Relaxed surfaces of CsBi4Ta32Hf2Na (P4mm)

Miller indices refer to the conventional cell with roughly a = 4.8 Å, c = 35.5 Å. A slab's termination, or an adsorbate's site, needn't be the most stable one. Unless it was free, the lattice is the bulk crystal's, which may come from another functional.

A (212) slab (20 Bi, 5 Cs, 10 Hf, 5 Na and 160 Ta atoms), relaxed in r2SCAN+rVV10 with the first 76 atoms held:
200
Lattice="10.5958 0 0 2.1192 36.3677 0 0 0 26.8232" pbc="T T F"
Ta 8.477 9.292 11.425
Ta 6.357 17.453 11.535
Ta 9.536 27.186 11.459
Ta 3.179 7.756 11.606
Ta 4.238 25.595 11.646
Ta 1.06 15.85 11.723
Bi 2.119 33.847 11.745
Hf 8.477 6.017 11.81
Ta 9.536 23.988 11.835
Ta 6.357 14.246 11.911
Ta 4.238 22.384 12.023
Ta 7.417 31.993 11.962
Bi 3.179 3.933 12.054
Ta 1.06 12.655 12.098
Ta 2.119 30.535 12.133
Ta 9.536 20.78 12.211
Ta 6.357 11.039 12.287
Ta 7.417 28.953 12.319
Ta 4.238 19.176 12.399
Cs 8.477 0.468 12.461
Ta 1.06 9.413 12.478
Ta 2.119 27.31 12.512
Ta 9.536 17.576 12.587
Ta 6.357 7.88 12.658
Ta 7.417 25.717 12.699
Ta 4.238 15.972 12.775
Bi 5.298 33.97 12.797
Hf 1.06 6.147 12.861
Ta 2.119 24.112 12.887
Ta 9.536 14.37 12.963
Ta 10.596 32.131 13.013
Bi 6.357 4.057 13.107
Ta 4.238 12.78 13.15
Ta 7.417 22.505 13.076
Ta 5.298 30.658 13.186
Na 1.06 1.998 13.348
Ta 9.536 11.163 13.34
Ta 2.119 20.904 13.264
Ta 10.596 29.072 13.372
Ta 4.238 9.539 13.53
Ta 7.417 19.301 13.452
Ta 2.119 17.7 13.64
Ta 5.298 27.433 13.564
Ta 9.536 8.003 13.71
Ta 7.417 16.097 13.828
Ta 10.596 25.842 13.751
Bi 8.477 34.094 13.85
Hf 4.238 6.264 13.915
Ta 5.298 24.235 13.939
Ta 2.119 14.493 14.016
Ta 10.596 22.631 14.128
Ta 3.179 32.24 14.067
Bi 9.536 4.18 14.159
Ta 7.417 12.902 14.202
Ta 8.477 30.781 14.238
Ta 5.298 21.027 14.316
Ta 2.119 11.286 14.392
Ta 3.179 29.2 14.424
Ta 10.596 19.423 14.504
Cs 4.238 0.715 14.566
Ta 7.417 9.66 14.583
Ta 8.477 27.557 14.617
Ta 5.298 17.823 14.692
Ta 2.119 8.126 14.763
Ta 3.179 25.964 14.803
Ta 10.596 16.219 14.88
Bi 11.655 34.217 14.902
Hf 7.417 6.394 14.966
Ta 8.477 24.359 14.992
Ta 5.298 14.617 15.068
Ta 6.357 32.378 15.118
Bi 2.119 4.304 15.211
Ta 3.179 22.752 15.18
Ta 10.596 13.027 15.255
Ta 11.655 30.905 15.291
Ta 8.477 21.151 15.368
Cs 10 33.582 6.466
Bi 1.992 7.21 6.871
Na 1.008 3.822 7.228
Na 4.652 4.745 7.405
Bi 2.965 32.456 7.748
Hf 10.005 6.477 8.25
Ta 9.63 9.156 8.482
Ta 2.173 18.618 8.518
Ta 10.692 26.662 8.597
Bi 7.534 4.871 8.739
Ta 7.433 17.056 8.704
Ta 4.253 7.656 8.793
Ta 5.353 25.11 8.801
Ta 8.878 30.971 8.796
Bi 6.429 32.71 8.808
Ta 2.156 15.519 8.861
Ta 10.672 23.616 8.941
Ta 7.497 13.92 9.028
Ta 5.433 22.058 9.106
Ta 3.411 29.967 9.098
Ta 2.188 12.339 9.193
Ta 10.726 20.452 9.182
Ta 8.568 28.332 9.249
Ta 7.48 10.757 9.286
Ta 1.922 9.045 9.38
Ta 5.295 18.846 9.403
Ta 7.438 7.733 9.491
Ta 10.594 17.273 9.485
Ta 3.189 26.946 9.509
Ta 8.478 25.32 9.59
Cs 4.586 36.027 9.58
Hf 2.27 5.884 9.687
Ta 5.336 15.619 9.664
Ta 10.646 14.015 9.837
Ta 3.235 23.728 9.762
Ta 11.75 31.641 9.798
Ta 8.546 22.121 9.928
Ta 5.331 12.441 10.005
Ta 6.449 30.105 10.048
Ta 3.198 20.58 10.094
Ta 10.59 10.872 10.234
Ta 11.621 28.712 10.16
Ta 8.458 18.99 10.284
Bi 9.45 33.455 10.331
Bi 10.519 4.217 10.407
Ta 6.267 27.075 10.397
Ta 5.362 9.31 10.481
Hf 5.347 5.855 10.644
Ta 3.161 17.343 10.564
Ta 10.575 7.634 10.652
Ta 8.465 15.754 10.733
Ta 11.644 25.464 10.681
Ta 4.277 31.886 10.741
Ta 3.17 14.135 10.904
Ta 6.356 23.862 10.874
Ta 11.651 22.265 11.011
Ta 8.455 12.562 11.101
Ta 3.136 10.936 11.245
Ta 6.345 20.668 11.197
Ta 9.542 30.331 11.152
Ta 11.655 19.076 11.354
Ta 4.22 28.781 11.365
Ta 5.278 11.433 15.401
Ta 6.349 29.234 15.428
Ta 10.606 9.825 15.53
Ta 3.193 19.536 15.517
Ta 11.673 27.652 15.639
Ta 8.491 17.945 15.696
Ta 5.275 8.253 15.78
Ta 6.367 26.048 15.803
Ta 3.175 16.345 15.884
Ta 8.492 14.749 16.039
Ta 11.658 24.456 15.964
Hf 10.519 6.477 16.192
Ta 3.193 13.146 16.232
Ta 6.372 22.864 16.158
Ta 4.239 30.876 16.272
Ta 11.673 21.215 16.423
Ta 9.53 29.297 16.412
Ta 9.539 32.509 16.364
Bi 4.31 34.111 16.364
Na 7.813 3.286 16.528
Ta 8.581 11.524 16.489
Ta 6.345 19.634 16.622
Ta 4.202 27.713 16.701
Bi 5.313 5.077 16.762
Ta 8.405 8.525 16.832
Ta 3.219 9.866 16.758
Ta 11.569 18.077 16.792
Ta 9.503 26.188 16.895
Ta 6.302 16.493 16.967
Ta 1.008 14.888 17.128
Ta 4.191 24.581 17.068
Hf 2.952 6.823 17.16
Ta 9.539 22.952 17.231
Ta 6.361 13.285 17.309
Ta 4.239 21.367 17.307
Ta 2.022 32.458 17.296
Ta 1.084 11.622 17.373
Ta 7.374 30.863 17.354
Ta 9.396 19.762 17.534
Ta 2.121 29.463 17.484
Ta 6.282 10.296 17.596
Ta 4.119 18.154 17.604
Ta 7.348 27.836 17.624
Ta 1.997 26.244 17.725
Ta 0.753 8.696 17.808
Ta 9.422 16.581 17.781
Cs 10.57 0.384 17.923
Ta 4.19 14.994 17.94
Ta 7.378 24.689 17.871
Ta 2.078 23.156 18.006
Bi 7.43 33.742 17.956
Ta 9.528 13.471 18.083
Ta 7.369 21.6 18.205
Bi 8.346 5.983 18.286
Ta 4.172 11.9 18.307
Ta 10.484 30.976 18.304
Hf 5.801 7.72 18.387
Ta 5.208 29.431 18.445
Ta 5.016 32.069 18.376
Bi 10.886 33.598 19.245
Bi 1.151 6.404 19.456
Na 3.856 4.773 19.656

A (100) slab (12 Bi, 3 Cs, 6 Hf, 3 Na and 96 Ta atoms), relaxed in r2SCAN+rVV10 with the first 40 atoms held:
120
Lattice="4.7386 0 0 0 36.1199 0 0 0 28.2264" pbc="T T F"
Cs 0 0.274 12.929
Bi 2.369 3.16 12.929
Ta 0 5.012 12.929
Ta 2.369 6.495 12.929
Ta 0 8.092 12.929
Ta 2.369 9.741 12.929
Ta 0 11.344 12.929
Ta 2.369 12.962 12.929
Ta 0 14.577 12.929
Ta 2.369 16.191 12.929
Ta 0 17.807 12.929
Ta 2.369 19.418 12.929
Ta 0 21.033 12.929
Ta 2.369 22.646 12.929
Ta 0 24.247 12.929
Ta 2.369 25.875 12.929
Ta 0 27.51 12.929
Ta 2.369 29.057 12.929
Hf 0 30.808 12.929
Bi 2.369 32.905 12.929
Bi 0 3.16 15.298
Ta 2.369 5.026 15.298
Ta 0 6.495 15.298
Ta 2.369 8.087 15.298
Ta 0 9.741 15.298
Ta 2.369 11.345 15.298
Ta 0 12.962 15.298
Ta 2.369 14.579 15.298
Ta 0 16.191 15.298
Ta 2.369 17.806 15.298
Ta 0 19.418 15.298
Ta 2.369 21.031 15.298
Ta 0 22.646 15.298
Ta 2.369 24.248 15.298
Ta 0 25.875 15.298
Ta 2.369 27.513 15.298
Ta 0 29.057 15.298
Hf 2.369 30.801 15.298
Bi 0 32.905 15.298
Na 2.369 34.978 15.298
Bi 2.369 31.055 6.403
Bi 2.369 4.228 6.976
Cs 0 1.304 7.062
Hf 0 30.497 7.991
Ta 0 5.379 8.123
Ta 2.369 6.851 8.215
Ta 2.369 28.726 8.209
Ta 0 8.296 8.302
Ta 2.369 9.909 8.331
Ta 0 11.408 8.33
Ta 2.369 13.004 8.344
Ta 0 14.615 8.342
Ta 2.369 16.183 8.337
Ta 0 17.817 8.341
Ta 2.369 19.401 8.339
Ta 2.369 22.635 8.349
Ta 0 24.157 8.34
Ta 0 27.324 8.338
Ta 0 20.991 8.351
Ta 2.369 25.749 8.358
Na 2.369 33.504 8.361
Bi 0 32.596 10.237
Bi 0 3.327 10.29
Ta 2.369 5.078 10.36
Hf 2.369 30.668 10.38
Ta 0 6.582 10.558
Ta 2.369 8.189 10.622
Ta 0 9.797 10.631
Ta 2.369 11.387 10.636
Ta 0 12.988 10.608
Ta 2.369 14.592 10.605
Ta 0 16.196 10.602
Ta 2.369 17.802 10.595
Ta 0 19.405 10.606
Ta 2.369 21.011 10.597
Ta 0 22.613 10.613
Ta 2.369 24.215 10.638
Ta 0 25.817 10.634
Ta 2.369 27.46 10.623
Ta 0 29.048 10.556
Ta 0 8.166 17.61
Ta 2.369 9.784 17.6
Ta 0 11.376 17.594
Ta 2.369 12.981 17.623
Ta 0 14.591 17.624
Ta 2.369 16.195 17.627
Ta 0 17.804 17.633
Ta 2.369 19.411 17.622
Ta 0 21.016 17.628
Ta 2.369 22.619 17.613
Ta 0 24.226 17.59
Ta 2.369 25.82 17.58
Ta 0 27.474 17.607
Ta 2.369 6.563 17.666
Ta 2.369 29.081 17.662
Ta 0 5.05 17.835
Hf 0 30.72 17.825
Bi 2.369 3.274 17.875
Bi 2.369 32.606 18.013
Cs 0 0.416 19.205
Ta 2.369 27.344 19.837
Ta 2.369 8.252 19.914
Ta 0 9.877 19.891
Ta 2.369 11.393 19.892
Ta 0 12.989 19.878
Ta 2.369 14.607 19.884
Ta 0 16.184 19.886
Ta 2.369 17.818 19.883
Ta 0 19.41 19.887
Ta 2.369 21.005 19.875
Ta 0 22.649 19.875
Ta 2.369 24.181 19.895
Ta 0 25.769 19.89
Ta 0 6.79 20
Ta 0 28.762 20.024
Ta 2.369 5.284 20.071
Hf 2.369 30.532 20.241
Bi 0 4.067 21.094
Bi 0 31.054 21.881
Na 2.369 28.418 22.823
